Relaxed point defects in Lu2Si2O7 (P43212)

Each is one defect in a periodic cell, named by the atoms that it adds and removes. Nearby atoms may have rearranged, and its site needn't be the most stable one. Unless it was free, the lattice is the bulk crystal's, which may come from another functional.

One Si vacancy (Lu16O56Si15), relaxed in r2SCAN:
87
Lattice="6.5556 6.5556 0 0 13.1112 0 13.1112 13.1112 11.953" pbc="T T T"
O 4.154 7.808 0.551
O 4.212 14.374 0.62
O 5.45 10.166 0.866
O 5.456 16.725 0.914
O 6.359 19.228 1.238
Lu 4.225 5.741 1.377
Si 4.251 9.165 1.431
Lu 4.234 12.258 1.37
Si 7.583 20.268 1.427
O 3.079 3.724 1.506
O 3.061 10.258 1.484
O 6.352 12.643 1.498
Si 7.534 13.743 1.527
Si 4.264 15.732 1.498
Lu 7.505 10.644 1.56
Lu 7.511 17.188 1.617
O 8.738 12.751 2.091
O 8.702 19.249 2.098
O 7.462 8.515 2.302
O 7.439 15.099 2.408
O 4.456 8.593 2.959
O 4.463 15.169 3.024
O 4.548 5.642 3.556
O 4.519 12.191 3.551
O 6.874 10.893 3.846
O 6.875 17.45 3.854
Si 5.88 12.096 4.428
Lu 8.983 12.128 4.351
Lu 9.003 18.688 4.388
O 9.35 10.007 4.484
O 6.981 13.281 4.454
Si 10.453 15.372 4.491
O 9.354 16.562 4.461
Si 5.889 18.636 4.461
O 6.974 19.832 4.47
Si 10.445 21.931 4.548
Lu 7.332 8.844 4.566
Lu 7.344 15.404 4.594
O 9.447 14.182 5.076
O 9.445 20.739 5.123
O 11.807 15.466 5.364
O 11.811 22.024 5.418
O 11.861 18.477 5.955
O 11.9 24.935 5.994
O 8.871 11.828 6.523
O 8.926 18.397 6.562
O 7.623 9.458 6.846
O 7.601 16.074 6.869
Lu 8.839 13.919 7.339
Si 8.802 10.476 7.416
O 13.259 20.149 7.432
Lu 8.819 20.482 7.41
Si 12.084 12.454 7.507
O 13.281 13.529 7.452
O 9.973 15.932 7.529
Si 8.807 17.051 7.463
Si 12.078 19.039 7.488
O 10.003 22.503 7.479
Lu 12.126 15.557 7.613
Lu 12.12 22.138 7.585
O 10.853 13.397 8.046
O 10.891 20.039 8.09
O 12.195 17.687 8.358
O 12.226 24.27 8.487
O 15.189 17.614 8.945
O 15.142 24.24 8.972
O 15.052 20.568 9.51
O 12.299 15.268 9.702
O 15.146 27.22 9.663
O 12.721 21.836 9.888
Lu 17.107 20.793 10.307
Si 13.726 20.613 10.43
Lu 17.249 27.176 10.402
Lu 12.263 17.209 10.518
Si 15.77 17.413 10.465
O 12.64 19.427 10.46
Si 15.641 24.051 10.529
O 16.838 29.305 10.464
O 16.64 22.812 10.599
Lu 12.242 23.809 10.61
O 14.321 26.642 10.637
O 16.879 18.591 10.988
O 16.675 25.197 11.108
O 14.419 17.366 11.357
O 14.268 23.935 11.386
O 14.306 20.857 11.947
O 14.53 27.479 11.867
